Relaxed point defects in MgSiO3 (Pbca)

Each is one defect in a periodic cell, named by the atoms that it adds and removes. Nearby atoms may have rearranged, and its site needn't be the most stable one. Unless it was free, the lattice is the bulk crystal's, which may come from another functional.

As in place of one O atom (AsMg32O95Si32, charge -1), loosely relaxed in r2SCAN:
160
Lattice="-5.1742 0 8.8111 5.1742 0 8.8111 0 18.238 0" pbc="T T T"
Mg 0.703 2.263 1.353
O 0.144 12.479 1.432
Si 0.247 14.084 1.415
O 0.544 17.281 1.708
O 0.879 5.514 1.93
O -0.869 14.681 2.482
O -0.457 8.137 2.711
O 1.549 1.133 2.983
O -0.172 3.335 2.971
Si -0.271 4.952 2.963
Si 1.104 8.641 2.954
O 1.043 10.267 3.013
Si 1.545 17.754 2.972
Mg -0.681 11.379 3.096
Mg -1.876 6.945 4.225
O 1.685 7.863 4.21
Mg -0.732 16.003 4.327
O 0.975 17.011 4.259
O 2.389 3.372 4.363
O -0.264 5.663 4.382
O 0.23 12.588 4.414
O -0.983 1.238 4.542
Mg 0.727 2.259 4.487
Mg 1.847 11.334 4.533
O -2.371 14.846 4.465
O -1.598 10.38 4.58
Mg 0.725 6.794 5.641
O 2.465 5.715 5.714
Si -1.555 0.503 5.831
Si 2.36 4.123 5.764
Si -2.836 4.161 5.764
O -2.752 5.767 5.777
O -1.008 7.979 5.795
Si -0.992 9.603 5.833
Si 0.244 13.295 5.838
O 0.161 14.913 5.845
Mg -3.307 16.008 5.78
Mg 1.876 15.982 5.791
O -1.563 17.119 5.821
O 0.638 10.054 5.951
O -3.145 0.962 6.103
O 2.035 0.954 6.103
O 0.885 3.559 6.324
O -3.485 12.749 6.365
O 1.685 12.726 6.432
O -1.706 3.562 6.805
O 3.471 3.564 6.852
O -0.913 12.753 6.888
O 1.676 7.814 7.048
O 3.217 10.054 7.029
O -0.552 0.969 7.094
O -2.027 10.081 7.084
Si 1.65 9.432 7.175
O -0.173 5.756 7.319
Si -4.144 0.497 7.369
Si 1.033 0.496 7.368
Si -0.248 4.153 7.369
Mg -1.915 6.804 7.398
Mg 3.337 6.832 7.408
O -3.622 7.979 7.401
Si -3.603 9.601 7.363
Si -2.381 13.333 7.428
O -2.444 14.943 7.41
O 2.742 14.913 7.439
O -4.162 17.114 7.405
O 1.017 17.111 7.405
Si 2.83 13.297 7.463
Mg -0.715 15.991 7.462
O 1.617 1.234 8.649
O -4.204 10.37 8.627
O -3.558 1.233 8.651
Mg -1.853 2.263 8.688
Mg 3.327 2.263 8.684
O -2.859 5.572 8.714
O 2.335 5.708 8.733
Mg 0.717 6.977 8.745
Mg 4.386 11.293 8.708
O -0.219 3.435 8.793
O 4.972 3.426 8.821
Mg -0.868 11.488 8.751
O -4.97 14.817 8.81
O 0.197 14.842 8.833
O -2.461 12.642 8.861
O 2.819 12.587 8.887
Mg -3.347 16.011 8.936
Mg 1.836 16.014 8.931
Mg -4.402 6.913 8.95
O -1.146 7.652 8.993
O 4.195 7.902 8.98
O -1.63 17.017 8.968
O 3.552 17.017 8.967
As 0.821 9.822 9.07
Mg 0.7 2.283 10.146
Si 2.31 4.978 10.148
O -1.025 1.141 10.205
O 4.143 1.143 10.211
O -2.753 3.315 10.213
O 2.41 3.355 10.165
Si -2.843 4.932 10.168
Si -1.501 8.64 10.201
Mg -3.352 11.374 10.195
Si -1.041 17.76 10.245
Si 4.132 17.761 10.248
Si 3.675 8.64 10.305
O -1.695 10.273 10.288
O 3.701 10.27 10.318
Mg 1.957 11.521 10.347
O 0.14 12.536 10.29
Si 0.237 14.136 10.261
O -3.128 8.166 10.482
O 0.547 17.285 10.514
O 0.863 5.514 10.733
O 2.243 8.037 10.844
O -3.468 14.673 10.791
O 1.718 14.682 10.805
O -1.718 5.5 11.229
O 3.461 5.509 11.191
O -0.891 14.718 11.314
O -0.53 8.171 11.517
O -2.04 17.293 11.513
O 3.131 17.292 11.512
O 1.556 1.146 11.789
Mg -1.881 2.249 11.829
Mg 3.281 2.281 11.825
O -0.171 3.325 11.778
Si -0.252 4.944 11.786
O -2.428 12.484 11.835
Si 1.544 17.764 11.78
Si 1.058 8.651 11.856
Mg -0.708 11.374 11.859
O 2.777 12.506 11.899
Si -2.349 14.089 11.856
Si 2.847 14.114 11.868
O 1.039 10.277 11.967
Mg -1.789 6.883 13.062
Mg -0.755 16.001 13.119
O 0.962 17.022 13.063
O 2.363 3.435 13.158
O -0.192 5.642 13.213
O 1.556 7.926 13.195
O 0.196 12.599 13.198
Mg 0.729 2.265 13.298
O -1.589 10.349 13.337
O -2.391 14.807 13.278
O -0.966 1.216 13.356
Mg 1.839 11.359 13.428
Si -1.552 0.489 14.644
Mg 0.706 6.828 14.583
O -0.967 7.968 14.582
Si -0.964 9.588 14.587
Si 0.221 13.309 14.615
O 0.152 14.925 14.637
O -1.568 17.105 14.636
O 0.598 10.1 14.897
O 0.877 3.578 15.147
O -0.897 12.738 15.678
O -0.556 0.966 15.909
Si -0.237 4.156 16.218
O -0.157 5.765 16.209
Mg -0.713 15.98 16.273

As in place of one O atom (AsMg32O95Si32, charge +1), loosely relaxed in r2SCAN:
160
Lattice="-5.1742 0 8.8111 5.1742 0 8.8111 0 18.238 0" pbc="T T T"
Mg 0.724 2.218 1.282
O 0.168 12.465 1.412
Si 0.258 14.078 1.38
O 0.562 17.224 1.637
O 0.897 5.512 2.053
O -0.86 14.654 2.446
O -0.573 8.138 2.747
O 1.659 1.055 2.834
O -0.134 3.218 2.898
Si 1.597 17.664 2.876
Si -0.209 4.807 3.02
Si 1.018 8.634 3.004
O 1.012 10.25 3.028
Mg -0.703 11.398 3.05
O 0.993 17.01 4.196
Mg 0.803 1.89 4.32
Mg -1.891 6.875 4.314
O 1.578 7.839 4.268
Mg -0.736 15.985 4.277
O -0.993 1.048 4.43
O 0.209 12.564 4.38
O -2.368 14.794 4.417
Mg 1.852 11.394 4.514
O -0.073 5.31 4.61
O -1.613 10.346 4.557
Si 2.476 4.236 5.68
Mg -3.294 15.954 5.744
Mg 1.885 15.969 5.742
Si -1.571 0.441 5.783
As 0.26 3.736 5.753
O -2.739 5.764 5.816
O 2.522 5.855 5.798
O -1.004 7.962 5.794
Si -1.026 9.604 5.832
Si 0.255 13.285 5.796
O 0.174 14.899 5.799
O -1.565 17.065 5.824
Si -2.959 4.155 5.883
Mg 0.777 6.921 5.873
O 2.015 0.971 6.035
O -3.148 0.947 6.067
O 0.559 10.062 6.12
O -3.454 12.703 6.348
O 1.718 12.701 6.351
O 3.381 3.624 6.911
O -0.866 12.706 6.858
O -0.563 1.004 7.021
O -2.026 10.052 7.104
O 3.15 10.104 7.125
Si -4.153 0.463 7.331
Si 1.02 0.504 7.325
O -2.156 3.718 7.277
O -3.636 8.008 7.417
O 1.591 8.007 7.445
Si -3.628 9.637 7.381
Si 1.565 9.635 7.395
Si -2.332 13.277 7.412
Si 2.84 13.283 7.413
O -2.422 14.888 7.39
O 2.743 14.896 7.384
Mg -0.705 15.958 7.425
O -4.162 17.084 7.355
O 1.014 17.126 7.372
Mg 3.326 6.892 7.488
Mg -1.898 7.032 7.522
O -0.254 5.941 7.603
Si -0.659 4.389 7.685
O -3.572 1.193 8.619
O 1.589 1.304 8.581
Mg -1.875 2.181 8.71
Mg 3.332 2.247 8.696
O -4.196 10.367 8.671
O 0.978 10.369 8.675
Mg -0.736 11.382 8.725
Mg 4.434 11.382 8.715
O 4.973 3.432 8.815
O -2.375 12.559 8.831
O 2.802 12.57 8.836
O -4.965 14.783 8.765
O 0.211 14.799 8.774
O -0.272 3.484 8.917
O 2.435 5.749 8.886
O -2.762 5.766 8.879
Mg -3.33 15.979 8.873
Mg 1.841 15.99 8.892
O -1.611 17.018 8.91
O 3.551 17.004 8.91
Mg -4.421 6.908 8.955
Mg 0.793 6.985 9.038
O 4.218 7.905 9.007
O -0.949 7.996 9.013
O -0.988 1.113 10.186
O 4.155 1.105 10.177
Mg 0.731 2.265 10.166
O -2.751 3.345 10.215
O 2.451 3.36 10.245
O 3.616 10.263 10.245
Mg -3.294 11.405 10.184
Mg 1.888 11.404 10.183
O 0.173 12.468 10.218
Si 0.262 14.079 10.194
Si -1.001 17.722 10.198
Si 4.146 17.719 10.199
Si -2.813 4.958 10.256
Si 2.369 4.975 10.272
Si 3.62 8.647 10.281
Si -1.562 8.687 10.301
O -1.572 10.3 10.272
O 0.587 17.264 10.46
O -3.142 8.175 10.554
O 2.028 8.167 10.554
O -3.447 14.654 10.737
O 1.728 14.651 10.743
O 0.924 5.555 10.843
O -1.668 5.522 11.289
O -0.86 14.645 11.26
O 3.507 5.484 11.418
O -1.988 17.208 11.458
O 3.149 17.246 11.464
O -0.565 8.183 11.565
Si 1.569 17.727 11.744
O 1.57 1.117 11.772
Mg -1.797 2.235 11.783
Mg 3.293 2.204 11.849
O -0.08 3.337 11.815
Si 1.029 8.66 11.824
O 1.026 10.274 11.825
O -2.427 12.469 11.809
O 2.759 12.466 11.806
Si -2.331 14.08 11.807
Si 2.848 14.079 11.808
Si -0.219 4.947 11.871
Mg -0.705 11.409 11.865
O 0.981 16.992 13.027
O -2.585 3.476 13.096
Mg -1.791 6.946 13.097
O 1.607 7.903 13.101
Mg -0.733 15.975 13.086
O 0.213 12.568 13.189
O -2.377 14.801 13.224
O -0.964 1.196 13.317
Mg 0.763 2.199 13.328
O 2.48 3.36 13.336
O -0.19 5.688 13.278
Mg 1.858 11.397 13.327
O -1.622 10.36 13.377
Si -1.553 0.474 14.605
Mg 0.703 6.876 14.612
Si 0.253 13.283 14.609
O 0.163 14.894 14.61
O -1.574 17.095 14.599
O -1.009 8.016 14.652
Si -1.029 9.639 14.666
O 0.558 10.11 14.927
O 0.691 3.608 15.042
O -0.869 12.709 15.67
O -0.561 0.961 15.869
Si -0.301 4.178 16.229
Mg -0.71 15.956 16.234
O -0.144 5.786 16.253

As in place of one O atom (AsMg32O95Si32, charge +3), loosely relaxed in r2SCAN:
160
Lattice="-5.1742 0 8.8111 5.1742 0 8.8111 0 18.238 0" pbc="T T T"
Mg 0.721 2.204 1.339
O 0.141 12.465 1.42
Si 0.227 14.076 1.384
O 0.551 17.193 1.625
O 0.925 5.524 2.013
O -0.881 14.658 2.461
O -0.197 3.228 2.805
O -0.643 8.159 2.766
Si 1.606 17.639 2.813
O 1.62 1.046 2.863
Si -0.206 4.798 2.93
Si 0.949 8.664 2.984
O 0.986 10.268 3.004
Mg -0.731 11.416 3.05
O 0.941 17.192 4.223
Mg -1.926 7 4.251
O 1.502 7.87 4.252
Mg -0.78 15.977 4.284
O 0.186 12.569 4.372
O -2.406 14.797 4.42
O -1.198 1.04 4.478
O 2.356 3.744 4.528
Mg 1.83 11.4 4.514
Mg 0.692 1.074 4.561
O 0.045 5.127 4.561
O -1.639 10.332 4.555
As 0.673 3.543 5.347
O -2.714 5.809 5.741
Si -2.768 4.188 5.795
O -1.008 7.976 5.785
Si -1.017 9.625 5.835
Si 0.239 13.294 5.785
O 0.159 14.915 5.777
Mg -3.33 15.933 5.757
Mg 1.878 15.957 5.778
Si -1.687 0.41 5.851
O 2.538 6.024 5.864
Mg 0.776 6.968 5.883
O -1.614 17.044 5.859
O -3.239 0.948 6.11
O 1.992 0.94 6.124
O 0.573 10.078 6.106
O -3.469 12.7 6.341
O 1.706 12.709 6.334
O 3.705 3.767 6.723
O -1.55 3.679 6.798
O -0.877 12.723 6.854
O -0.57 0.969 7.017
O -1.991 10.085 7.122
O 3.168 10.13 7.139
Si -4.199 0.471 7.411
Si 0.994 0.458 7.421
O -3.566 8.037 7.435
O 1.606 8.052 7.448
Si -3.59 9.672 7.398
Si 1.573 9.681 7.395
Si -2.35 13.272 7.407
Si 2.822 13.277 7.41
O -2.455 14.881 7.384
O 2.724 14.89 7.376
Mg -0.73 15.921 7.433
O -4.201 17.098 7.406
O 0.993 17.091 7.404
Si -0.156 4.297 7.484
O -0.101 5.898 7.46
Mg -1.854 6.92 7.474
Mg 3.324 6.937 7.571
O -3.552 1.246 8.641
O 1.6 1.282 8.634
Mg -1.812 2.231 8.669
O -4.207 10.368 8.682
O 0.957 10.378 8.678
Mg -0.753 11.398 8.716
Mg 4.419 11.399 8.722
Mg 3.354 2.231 8.759
O -0.141 3.488 8.845
O -2.801 5.679 8.769
O -2.394 12.561 8.83
O 2.773 12.575 8.837
O -4.999 14.773 8.767
O 0.18 14.775 8.776
O 4.937 3.476 8.915
Mg -3.346 15.936 8.87
Mg 1.829 15.932 8.914
O -1.635 17.002 8.901
O 3.518 16.987 8.914
O 2.349 5.762 8.967
Mg -4.369 7 8.992
Mg 0.796 7.047 8.985
O -0.989 7.902 9.015
O 4.214 7.917 9.041
O -1.001 1.1 10.166
O 4.16 1.075 10.195
Mg 0.731 2.227 10.182
O -2.721 3.332 10.215
Si -2.815 4.945 10.179
O -1.6 10.274 10.245
O 3.573 10.277 10.248
Mg -3.313 11.425 10.182
Mg 1.861 11.425 10.184
O 0.138 12.46 10.234
Si 0.231 14.07 10.202
Si -1.001 17.704 10.172
Si 4.121 17.69 10.199
O 2.42 3.371 10.274
Si -1.617 8.668 10.258
Si 3.568 8.671 10.284
Si 2.352 4.981 10.356
O -3.204 8.159 10.538
O 0.578 17.246 10.455
O 1.974 8.167 10.559
O 1.704 14.647 10.74
O -3.471 14.658 10.728
O 0.966 5.527 11.112
O -1.656 5.52 11.209
O -0.88 14.649 11.274
O 3.527 5.541 11.435
O -1.988 17.213 11.45
O 3.142 17.226 11.477
O -0.645 8.165 11.564
Si 1.559 17.703 11.742
O 1.547 1.097 11.753
Mg -1.879 2.138 11.766
Mg 3.281 2.207 11.831
O -0.215 3.245 11.808
Si -0.301 4.835 11.821
Si 0.96 8.661 11.818
O 0.981 10.264 11.836
O -2.449 12.477 11.818
O 2.727 12.467 11.809
Si -2.359 14.089 11.806
Si 2.82 14.079 11.813
Mg -0.731 11.419 11.864
O 0.953 17.009 13.039
Mg -1.832 7.266 13.083
O 1.477 7.839 13.083
Mg -0.744 15.958 13.092
O 2.352 3.403 13.219
O 0.181 12.564 13.193
O -2.436 14.856 13.2
Mg 0.798 2.095 13.329
Mg 1.838 11.405 13.332
O -1.042 1.29 13.402
O -0.55 5.316 13.417
O -1.636 10.334 13.379
Si -1.877 4.689 14.279
Si 0.234 13.277 14.612
O 0.13 14.891 14.617
O -1.583 17.11 14.608
Si -1.563 0.479 14.674
Mg 0.763 6.968 14.736
O -0.954 8.053 14.672
Si -0.998 9.688 14.688
O 0.595 10.129 14.933
O 1.068 3.649 15.374
O -0.883 12.702 15.677
O -0.607 0.988 15.952
Mg -0.73 15.939 16.248
O -0.102 5.858 16.29
Si -0.092 4.237 16.353

As in place of one O atom (AsMg32O95Si32, atomic moments summing to 0.6 μB), loosely relaxed in r2SCAN:
160
Lattice="-5.1742 0 8.8111 5.1742 0 8.8111 0 18.238 0" pbc="T T T"
Mg 0.68 2.254 1.293
O 0.167 12.461 1.406
Si 0.257 14.072 1.382
O 0.547 17.239 1.659
O 0.868 5.536 1.971
O -0.865 14.647 2.443
O -0.555 8.165 2.718
O 1.619 1.075 2.868
O -0.178 3.314 2.93
Si 1.573 17.689 2.907
Si -0.246 4.93 3.024
Si 1.031 8.645 2.993
O 1.02 10.267 3.006
Mg -0.702 11.387 3.043
Mg 0.735 2.072 4.249
O 0.986 16.986 4.209
Mg -1.831 6.854 4.318
O 1.617 7.905 4.272
Mg -0.737 15.971 4.276
O -1 1.072 4.443
O -0.183 5.655 4.448
O 0.215 12.567 4.372
O -2.372 14.774 4.417
Mg 1.848 11.374 4.514
O -1.606 10.362 4.562
Si 2.472 4.226 5.671
Mg -3.291 15.947 5.745
Mg 1.892 15.969 5.749
Si -1.568 0.426 5.784
O -2.739 5.781 5.834
O 2.515 5.847 5.769
Mg 0.733 6.847 5.795
O -1.011 7.991 5.821
Si -1.022 9.616 5.84
Si 0.261 13.28 5.793
O 0.177 14.892 5.802
O -1.574 17.043 5.794
Si -2.883 4.169 5.883
O -3.146 0.931 6.076
O 2.056 0.873 6.085
O 0.565 10.089 6.11
As 0.535 3.349 6.215
O 1.725 12.7 6.346
O -3.448 12.695 6.353
O 3.489 3.609 6.817
O -0.86 12.703 6.856
O -0.602 0.874 7.079
O -2.023 10.083 7.111
O 3.156 10.098 7.116
Si -4.14 0.455 7.346
Si 1.016 0.469 7.339
O -2.068 3.711 7.253
O -3.626 8.012 7.418
O 1.585 7.999 7.406
Si -3.618 9.635 7.381
Si 1.567 9.622 7.376
Si -2.324 13.272 7.413
Si 2.845 13.275 7.41
O -2.418 14.881 7.392
O 2.754 14.886 7.391
Mg -0.705 15.961 7.43
O -4.145 17.073 7.371
O 1.024 17.085 7.399
Mg 3.315 6.87 7.452
Mg -1.899 6.992 7.494
O -0.25 5.913 7.571
Si -0.592 4.359 7.779
O -3.586 1.193 8.641
O 1.551 1.298 8.6
Mg 3.303 2.265 8.671
O -4.195 10.373 8.665
O 0.982 10.359 8.66
Mg -0.739 11.359 8.714
Mg 4.432 11.369 8.708
Mg -1.917 2.215 8.757
O 4.953 3.436 8.804
O 2.384 5.717 8.812
O -2.365 12.559 8.835
O 2.802 12.562 8.833
O -4.963 14.781 8.769
O 0.211 14.784 8.773
O -2.752 5.752 8.861
Mg -3.328 15.973 8.886
Mg 1.847 15.978 8.903
O -1.616 16.992 8.938
O 3.555 17.002 8.919
Mg -4.426 6.883 8.954
Mg 0.782 6.978 8.985
O 4.209 7.893 8.981
O -0.951 7.989 8.992
O -0.407 3.585 9.148
O -1.016 1.114 10.206
O 4.134 1.122 10.18
Mg 0.699 2.272 10.194
O -2.815 3.341 10.237
O 2.41 3.353 10.214
Si -2.835 4.957 10.246
Si 2.335 4.972 10.217
O 3.616 10.259 10.227
Mg -3.291 11.396 10.182
Mg 1.887 11.383 10.173
O 0.174 12.455 10.216
Si 0.259 14.066 10.192
Si -1.021 17.725 10.217
Si 4.135 17.736 10.206
Si 3.625 8.639 10.259
Si -1.553 8.675 10.287
O -1.565 10.293 10.264
O -3.134 8.181 10.543
O 2.029 8.168 10.522
O 0.568 17.27 10.482
O -3.452 14.647 10.746
O 1.724 14.642 10.743
O 0.89 5.554 10.8
O -1.696 5.517 11.295
O 3.46 5.514 11.301
O -0.861 14.637 11.258
O -0.554 8.176 11.549
O -2.013 17.224 11.477
O 3.135 17.254 11.464
O 1.56 1.127 11.791
Mg -1.817 2.244 11.814
Mg 3.274 2.253 11.849
Si 1.044 8.642 11.805
O 1.032 10.262 11.817
O -2.422 12.462 11.807
O 2.758 12.454 11.795
Si -2.331 14.071 11.811
Si 2.845 14.066 11.806
Si 1.559 17.74 11.757
O -0.092 3.341 11.867
Si -0.232 4.953 11.853
Mg -0.7 11.395 11.861
O 0.983 16.983 13.033
O -2.666 3.494 13.059
Mg -1.8 6.937 13.088
O 1.638 7.895 13.078
Mg -0.726 15.961 13.087
O 0.223 12.561 13.186
O -2.371 14.787 13.23
O -0.958 1.191 13.337
O 2.497 3.378 13.326
O -0.185 5.704 13.256
Mg 1.856 11.374 13.324
Mg 0.767 2.229 13.363
O -1.609 10.369 13.377
Si -1.533 0.442 14.619
Mg 0.72 6.871 14.593
O -0.993 8.013 14.637
Si 0.262 13.271 14.609
O 0.174 14.881 14.613
O -1.533 17.059 14.598
Si -1.02 9.632 14.659
O 0.568 10.11 14.922
O 0.78 3.601 15.073
O -0.863 12.701 15.67
O -0.545 0.934 15.881
Si -0.255 4.178 16.211
O -0.132 5.79 16.238
Mg -0.703 15.956 16.237

As in place of one O atom (AsMg32O95Si32, charge +2, atomic moments summing to 0.7 μB), loosely relaxed in r2SCAN:
160
Lattice="-5.1742 0 8.8111 5.1742 0 8.8111 0 18.238 0" pbc="T T T"
Mg 0.717 2.168 1.299
O 0.18 12.467 1.403
Si 0.263 14.082 1.381
O 0.553 17.225 1.655
O 0.914 5.511 1.907
O -0.854 14.656 2.45
O -0.535 8.125 2.709
O 1.631 1.047 2.875
O -0.132 3.26 2.915
Si -0.214 4.849 2.936
Si 1.582 17.657 2.901
Si 1.052 8.639 2.957
O 1.041 10.249 2.989
Mg -0.685 11.418 3.026
O 1.646 7.855 4.209
O 0.981 16.998 4.219
Mg -1.863 6.874 4.271
Mg -0.739 15.974 4.285
Mg 0.832 1.942 4.372
O 2.422 3.391 4.38
O 0.227 12.561 4.37
O -2.376 14.792 4.415
O -0.978 1.141 4.488
O -0.048 5.438 4.494
O -1.599 10.369 4.526
Mg 1.873 11.399 4.501
Si 2.403 4.249 5.739
O -0.954 7.99 5.722
Mg -3.298 15.954 5.744
Si -1.581 0.46 5.796
As 0.117 3.967 5.795
O -2.711 5.763 5.847
O 2.549 5.863 5.771
Mg 0.839 6.983 5.792
Si -0.996 9.638 5.791
Si 0.263 13.28 5.789
O 0.168 14.892 5.805
Mg 1.879 15.958 5.751
O -1.569 17.086 5.814
Si -2.999 4.153 5.854
O -3.165 0.959 6.075
O 1.993 0.979 6.065
O 0.586 10.077 6.095
O -3.448 12.695 6.342
O 1.726 12.695 6.346
O -0.861 12.69 6.846
O 3.344 3.651 6.945
O -0.591 1.011 7.06
O -2.004 10.014 7.08
O 3.165 10.096 7.117
Si -4.17 0.455 7.338
O -2.235 3.644 7.25
Si 0.999 0.504 7.351
Mg -1.805 7.194 7.374
O -3.602 7.989 7.446
O 1.589 8.006 7.407
Si -3.611 9.636 7.378
Si 1.58 9.643 7.378
Si -2.324 13.275 7.401
Si 2.844 13.28 7.41
O -2.418 14.885 7.383
O 2.741 14.891 7.389
Mg -0.707 15.956 7.429
O -4.169 17.08 7.353
O 1.002 17.129 7.389
O -0.3 5.878 7.504
Mg 3.348 6.893 7.473
Si -1.162 4.621 8.089
O -3.579 1.17 8.63
O 1.554 1.319 8.604
Mg -1.829 2.046 8.652
Mg 3.321 2.217 8.705
O -4.181 10.359 8.667
O 0.983 10.353 8.665
Mg -0.709 11.408 8.719
Mg 4.451 11.399 8.707
O 4.976 3.406 8.819
O 2.412 5.749 8.846
O -2.362 12.552 8.82
O 2.805 12.561 8.83
O -4.965 14.787 8.767
O 0.203 14.792 8.773
O -0.385 3.531 8.932
O -2.392 5.517 8.909
Mg -3.328 15.974 8.873
Mg 1.838 15.98 8.899
O -1.614 17.017 8.92
O 3.542 17.007 8.927
Mg -4.427 6.955 8.982
Mg 0.827 6.997 9.001
O -0.932 7.945 8.987
O 4.214 7.912 8.984
O -0.99 1.097 10.208
O 4.143 1.105 10.2
Mg 0.697 2.28 10.172
O 2.428 3.361 10.23
Si 2.345 4.97 10.229
O -1.555 10.278 10.241
O 3.629 10.265 10.237
Mg -3.275 11.415 10.172
Mg 1.899 11.406 10.177
O 0.182 12.465 10.221
Si 0.263 14.08 10.196
Si -1.005 17.703 10.219
Si 4.138 17.714 10.219
O -2.76 3.269 10.294
Si -1.536 8.67 10.27
Si 3.631 8.655 10.266
Si -2.772 4.856 10.374
O -3.127 8.138 10.488
O 2.046 8.158 10.547
O 0.583 17.253 10.476
O -3.439 14.652 10.736
O 1.733 14.655 10.734
O 0.891 5.532 10.811
O 3.506 5.509 11.34
O -0.853 14.645 11.267
O -1.705 5.484 11.425
O -0.546 8.159 11.537
O -2.001 17.207 11.475
O 3.147 17.254 11.492
O 1.564 1.121 11.781
Mg -1.82 2.184 11.824
Mg 3.286 2.212 11.849
Si 1.046 8.655 11.815
O 1.035 10.266 11.819
O -2.411 12.463 11.798
O 2.766 12.471 11.791
Si -2.325 14.078 11.808
Si 2.849 14.085 11.802
Si 1.562 17.727 11.757
O -0.124 3.328 11.851
Si -0.191 4.936 11.911
Mg -0.691 11.407 11.857
O 0.969 17.004 13.043
Mg -1.735 6.957 13.09
O 1.632 7.898 13.093
Mg -0.739 15.973 13.101
O 0.215 12.561 13.188
O -2.38 14.791 13.229
O -0.985 1.196 13.347
Mg 0.752 2.166 13.338
O 2.43 3.395 13.29
O -0.118 5.702 13.294
Mg 1.871 11.417 13.309
O -1.604 10.342 13.367
Si -1.577 0.469 14.631
Mg 0.736 6.889 14.624
Si 0.256 13.28 14.607
O 0.162 14.89 14.613
O -1.59 17.094 14.617
O -0.982 8.006 14.66
Si -1.013 9.634 14.661
O 0.579 10.085 14.922
O 0.643 3.62 15.015
O -0.861 12.702 15.672
O -0.581 0.961 15.893
Si -0.313 4.166 16.242
Mg -0.716 15.953 16.243
O -0.087 5.775 16.311
